Relaxed crystal structures

Mn2FePt5 (P4/mmm), relaxed in r2SCAN:
{"group": "P4/mmm", "cell": {"a": 3.936, "c": 7.565}, "sites": [["Mn", "1a", 0, 0, 0], ["Mn", "1b", 0, 0, 0.5], ["Fe", "1c", 0.5, 0.5, 0], ["Pt", "1d", 0.5, 0.5, 0.5], ["Pt", "4i", 0, 0.5, 0.2365]]}

Mn2FeRh3Sb2 (P-4m2), relaxed in r2SCAN:
{"group": "P-4m2", "cell": {"a": 4.384, "c": 6.218}, "sites": [["Fe", "1a", 0, 0, 0], ["Rh", "1b", 0.5, 0.5, 0], ["Rh", "1c", 0.5, 0.5, 0.5], ["Rh", "1d", 0, 0, 0.5], ["Mn", "2g", 0, 0.5, 0.244], ["Sb", "2g", 0, 0.5, 0.7596]]}

Mn2FeRh4Pb (Pmmn), relaxed in r2SCAN:
{"group": "Pmmn", "origin": 2, "cell": {"a": 4.368, "b": 6.209, "c": 8.802}, "sites": [["Mn", "2a", 0.25, 0.25, 0.1308], ["Pb", "2b", 0.25, 0.75, 0.1259], ["Mn", "2a", 0.25, 0.25, 0.6208], ["Fe", "2b", 0.25, 0.75, 0.6179], ["Rh", "4e", 0.25, 0.9892, 0.8614], ["Rh", "4e", 0.25, 0.0077, 0.3833]]}

Mn2FeRh2Pd2Pb (Pmmn), relaxed in r2SCAN:
{"group": "Pmmn", "origin": 2, "cell": {"a": 4.422, "b": 6.203, "c": 9.033}, "sites": [["Mn", "2a", 0.25, 0.25, 0.1348], ["Pb", "2b", 0.25, 0.75, 0.1206], ["Mn", "2a", 0.25, 0.25, 0.6149], ["Fe", "2b", 0.25, 0.75, 0.6074], ["Pd", "4e", 0.25, 0.9853, 0.8458], ["Rh", "4e", 0.25, 0.0064, 0.3832]]}

Mn2FeRh4Sn (Pmmn), relaxed in r2SCAN:
{"group": "Pmmn", "origin": 2, "cell": {"a": 4.342, "b": 6.149, "c": 8.702}, "sites": [["Mn", "2a", 0.25, 0.25, 0.1279], ["Sn", "2b", 0.25, 0.75, 0.1269], ["Mn", "2a", 0.25, 0.25, 0.6226], ["Fe", "2b", 0.25, 0.75, 0.6205], ["Rh", "4e", 0.25, 0.9937, 0.868], ["Rh", "4e", 0.25, 0.0054, 0.3805]]}

Mn2FeRh3PdIn (Pmn21), relaxed in r2SCAN:
{"group": "Pmn2_1", "cell": {"a": 4.327, "b": 8.72, "c": 6.245}, "sites": [["Fe", "2a", 0, 0.1329, 0.25], ["In", "2a", 0, 0.1307, 0.7567], ["Mn", "2a", 0, 0.6214, 0.258], ["Mn", "2a", 0, 0.6173, 0.7528], ["Pd", "2a", 0, 0.8725, 0.9953], ["Rh", "2a", 0, 0.8749, 0.5174], ["Rh", "2a", 0, 0.3758, 0.0131], ["Rh", "2a", 0, 0.3743, 0.496]]}

Mn2FeRh4Sb (Pmmn), relaxed in r2SCAN:
{"group": "Pmmn", "origin": 2, "cell": {"a": 4.282, "b": 6.364, "c": 8.598}, "sites": [["Fe", "2a", 0.25, 0.25, 0.1334], ["Sb", "2b", 0.25, 0.75, 0.1281], ["Mn", "2a", 0.25, 0.25, 0.6181], ["Mn", "2b", 0.25, 0.75, 0.6231], ["Rh", "4e", 0.25, 0.9985, 0.8794], ["Rh", "4e", 0.25, 0.0037, 0.3722]]}

Mn2FeRh4Sb (Pmmn), relaxed in r2SCAN:
{"group": "Pmmn", "origin": 2, "cell": {"a": 4.358, "b": 6.156, "c": 8.743}, "sites": [["Mn", "2a", 0.25, 0.25, 0.1303], ["Sb", "2b", 0.25, 0.75, 0.127], ["Mn", "2a", 0.25, 0.25, 0.6202], ["Fe", "2b", 0.25, 0.75, 0.6205], ["Rh", "4e", 0.25, 0.9958, 0.8693], ["Rh", "4e", 0.25, 0.0033, 0.3793]]}

Mn2FeAu2 (I4/mmm), relaxed in r2SCAN:
{"group": "I4/mmm", "cell": {"a": 3.333, "c": 14.105}, "sites": [["Fe", "2a", 0, 0, 0], ["Mn", "4e", 0, 0, 0.4051], ["Au", "4e", 0, 0, 0.1907]]}

Mn2FeRh4Sb (I4/mmm), relaxed in r2SCAN:
{"group": "I4/mmm", "cell": {"a": 6.179, "c": 6.157}, "sites": [["Sb", "2a", 0, 0, 0], ["Fe", "2b", 0, 0, 0.5], ["Mn", "4c", 0, 0.5, 0], ["Rh", "8f", 0.25, 0.25, 0.25]]}

Mn2FeRh4Sb (I41/amd), relaxed in r2SCAN:
{"group": "I4_1/amd", "origin": 1, "cell": {"a": 6.163, "c": 12.347}, "sites": [["Sb", "4a", 0, 0, 0], ["Fe", "4b", 0, 0, 0.5], ["Mn", "8e", 0, 0, 0.2506], ["Rh", "16f", 0.2583, 0.25, 0.125]]}

Mn2FeRh4Sb (P4/mmm), relaxed in r2SCAN:
{"group": "P4/mmm", "cell": {"a": 4.352, "c": 6.149}, "sites": [["Mn", "1a", 0, 0, 0], ["Mn", "1c", 0.5, 0.5, 0], ["Fe", "1b", 0, 0, 0.5], ["Sb", "1d", 0.5, 0.5, 0.5], ["Rh", "4i", 0, 0.5, 0.2549]]}
